Relaxed structures: Fm-3m Ag(110) on Pna21 LiB3O5(100)

3 cells of Ag(110) on 1 of LiB3O5(100), with [1-1-2] along [001]; the film is strained by +3.6% and +3.4% in the plane and −2.1% along its normal. The learned potential PET-MAD placed the film on the substrate, for up to three pairs of terminations. DFT then relaxed up to 6 Å on each side of the interface, with the rest of the substrate held and the rest of the film rigid, and the same atoms of each slab alone.

The interface (Ag24B30Li10O50), relaxed in r2SCAN+rVV10:
114
Lattice="5.168 0 0 0 7.3279 0 0 0 48" pbc="T T F"
O 3.79 5.808 6.776
Li 2.333 4.88 7.001
B 4.617 6.177 7.682
O 0.746 5.587 7.857
O 4.349 7.164 8.689
B 1.383 5.574 9.069
O 2.307 4.622 9.243
B 5.109 7.316 9.786
O 1.085 6.553 10.022
O 3.796 3.004 10.136
B 2.874 4.096 10.464
B 3.73 1.834 10.749
O 4.77 0.892 10.768
O 3.629 5.192 11.148
O 1.815 3.664 11.392
O 2.654 1.442 11.543
Li 2.462 6.777 11.475
B 1.806 2.467 12
B 4.421 4.878 12.206
O 0.15 5.87 12.621
Li 5.164 0.508 12.863
O 4.39 3.704 12.864
O 1.022 2.164 13.081
B 1.218 5.494 13.418
O 2.232 6.413 13.414
B 0.273 3.248 13.766
O 1.223 4.335 14.125
O 3.807 0.671 14.277
B 2.857 6.912 14.636
B 3.802 1.83 14.983
O 4.816 2.749 14.988
O 3.61 5.818 15.293
O 1.802 0.028 15.549
Li 2.576 4.154 15.57
O 2.729 2.197 15.789
B 1.827 1.211 16.197
B 4.411 6.116 16.356
O 0.145 5.131 16.764
Li 5.16 3.174 16.983
O 4.386 7.3 17.004
O 1.026 1.51 17.26
O 2.232 4.579 17.565
B 1.218 5.498 17.569
B 0.273 0.416 17.917
O 1.223 6.657 18.276
O 3.807 2.993 18.428
B 2.857 4.08 18.787
O 4.816 0.915 19.139
B 3.802 1.834 19.134
O 3.61 5.173 19.444
O 1.802 3.636 19.7
Li 2.576 6.838 19.721
O 2.729 1.467 19.94
B 1.827 2.453 20.348
B 4.411 4.875 20.507
O 0.145 5.861 20.915
Li 5.16 0.49 21.134
O 4.386 3.692 21.155
O 1.026 2.155 21.411
B 1.218 5.494 21.72
O 2.232 6.413 21.716
B 0.273 3.248 22.068
O 1.223 4.335 22.427
O 3.807 0.671 22.579
B 2.857 6.912 22.938
B 3.802 1.83 23.285
O 4.816 2.749 23.29
O 3.608 5.82 23.615
O 1.802 0.037 23.84
Li 2.579 4.171 23.834
O 2.733 2.204 24.086
B 1.831 1.213 24.5
B 4.399 6.12 24.694
O 0.09 5.099 25.15
Li 5.043 3.119 25.258
O 4.399 7.317 25.298
O 1.034 1.529 25.556
O 2.22 4.575 25.936
B 1.164 5.503 25.947
B 0.282 0.422 26.239
O 1.217 6.672 26.562
O 3.681 2.894 26.712
B 2.527 3.648 26.904
O 4.862 0.925 27.454
B 3.924 1.861 27.63
O 1.702 3.459 27.954
O 3.181 1.795 28.779
B 1.926 2.438 28.909
Li 4.755 0.887 29.794
O 1.035 2.067 29.788
Ag 2.14 0.831 31.587
Ag 0.244 3.483 31.552
Ag 3.789 5.834 31.556
Ag 4.659 0.934 32.842
Ag 2.893 3.364 32.84
Ag 1.191 5.805 32.829
Ag 2.038 0.928 34.311
Ag 0.34 3.348 34.289
Ag 3.765 5.791 34.329
Ag 4.639 0.921 35.685
Ag 2.911 3.346 35.687
Ag 1.188 5.798 35.675
Ag 2.055 0.912 37.118
Ag 0.332 3.355 37.118
Ag 3.777 5.797 37.118
Ag 4.643 0.907 38.494
Ag 2.92 3.349 38.494
Ag 1.197 5.792 38.494
Ag 2.057 0.909 39.989
Ag 0.334 3.352 39.989
Ag 3.78 5.794 39.989
Ag 4.639 0.909 41.228
Ag 2.917 3.352 41.228
Ag 1.194 5.794 41.228

The strained slab of Fm-3m Ag(110) alone (Ag24), relaxed in r2SCAN+rVV10:
24
Lattice="5.168 0 0 0 7.3279 0 0 0 23.04" pbc="T T F"
Ag 2.058 0.896 6.69
Ag 0.335 3.338 6.69
Ag 3.78 5.781 6.69
Ag 4.642 0.896 7.928
Ag 2.92 3.338 7.928
Ag 1.197 5.781 7.928
Ag 2.059 0.896 9.426
Ag 0.336 3.338 9.426
Ag 3.781 5.781 9.426
Ag 4.643 0.895 10.785
Ag 2.921 3.338 10.785
Ag 1.198 5.781 10.785
Ag 2.061 0.894 12.231
Ag 0.338 3.337 12.231
Ag 3.784 5.779 12.231
Ag 4.649 0.889 13.607
Ag 2.926 3.331 13.607
Ag 1.204 5.774 13.607
Ag 2.063 0.891 15.102
Ag 0.341 3.334 15.102
Ag 3.786 5.776 15.102
Ag 4.645 0.891 16.342
Ag 2.923 3.333 16.342
Ag 1.2 5.776 16.342

The interface (Ag24B30Li10O50), relaxed in r2SCAN+rVV10:
114
Lattice="5.168 0 0 0 7.3279 0 0 0 46.08" pbc="T T F"
O 3.68 0.762 7.108
B 3.414 2.059 7.575
B 2.969 7.091 7.681
O 4.255 3.017 7.798
O 3.583 5.865 7.942
O 2.062 2.289 8.011
O 1.71 7.278 8.199
Li 2.756 4.109 8.334
B 1.464 1.24 8.649
B 4.419 6.055 9.031
O 0.214 5.122 9.341
Li 5.064 3.164 9.464
O 0.797 1.462 9.802
O 4.262 7.159 9.779
O 2.259 4.605 10.24
B 1.234 5.503 10.209
B 0.185 0.372 10.583
O 1.188 6.656 10.921
O 3.782 2.988 11.083
B 2.855 4.081 11.463
O 4.806 0.922 11.812
B 3.791 1.84 11.799
O 3.61 5.173 12.116
O 1.802 3.636 12.372
Li 2.576 6.838 12.393
O 2.729 1.467 12.611
B 1.827 2.453 13.02
B 4.411 4.875 13.179
O 0.145 5.861 13.587
Li 5.16 0.49 13.806
O 4.386 3.692 13.827
O 1.026 2.155 14.083
B 1.218 5.494 14.392
O 2.232 6.413 14.388
B 0.273 3.248 14.74
O 1.223 4.335 15.099
O 3.807 0.671 15.251
B 2.857 6.912 15.61
B 3.802 1.83 15.957
O 4.816 2.749 15.962
O 3.61 5.818 16.267
O 1.802 0.028 16.523
Li 2.576 4.154 16.544
O 2.729 2.197 16.763
B 1.827 1.211 17.171
B 4.411 6.116 17.33
O 0.145 5.131 17.738
Li 5.16 3.174 17.957
O 4.386 7.3 17.978
O 1.026 1.51 18.234
O 2.232 4.579 18.539
B 1.218 5.498 18.543
B 0.273 0.416 18.891
O 1.223 6.657 19.25
O 3.807 2.993 19.402
B 2.857 4.08 19.761
O 4.816 0.915 20.113
B 3.802 1.834 20.108
O 3.61 5.173 20.418
O 1.802 3.636 20.674
Li 2.576 6.838 20.695
O 2.729 1.467 20.914
B 1.827 2.453 21.322
B 4.411 4.875 21.481
O 0.145 5.861 21.889
Li 5.16 0.49 22.108
O 4.386 3.692 22.129
O 1.031 2.164 22.384
B 1.215 5.491 22.695
O 2.233 6.407 22.669
B 0.273 3.252 23.043
O 1.202 4.348 23.425
O 3.784 0.673 23.575
B 2.77 6.963 23.899
B 3.827 1.829 24.291
O 4.848 2.732 24.268
O 1.673 0.176 24.684
O 3.367 5.863 24.687
Li 2.459 4.149 25.04
O 2.8 2.204 25.158
B 1.826 1.269 25.446
B 4.081 6.09 25.808
O 4.291 0.031 26.306
Li 0.094 3.164 26.307
O 4.72 5.028 26.396
O 0.991 1.465 26.531
O 1.7 4.245 26.823
B 0.367 0.256 26.88
B 0.868 5.259 26.897
O 1.179 6.554 27.276
Ag 2.151 4.027 29.222
Ag 0.256 1.624 29.331
Ag 3.778 6.573 29.321
Ag 2.883 1.644 30.55
Ag 4.684 4.103 30.521
Ag 1.205 6.508 30.576
Ag 0.372 1.655 32.048
Ag 2.08 4.089 31.967
Ag 3.784 6.523 32.037
Ag 2.949 1.662 33.392
Ag 4.661 4.093 33.388
Ag 1.215 6.525 33.395
Ag 0.358 1.655 34.824
Ag 2.081 4.097 34.824
Ag 3.803 6.54 34.824
Ag 2.946 1.66 36.2
Ag 4.669 4.103 36.2
Ag 1.223 6.545 36.2
Ag 0.36 1.658 37.694
Ag 2.083 4.1 37.694
Ag 3.806 6.543 37.694
Ag 2.942 1.658 38.934
Ag 4.665 4.101 38.934
Ag 1.22 6.543 38.934
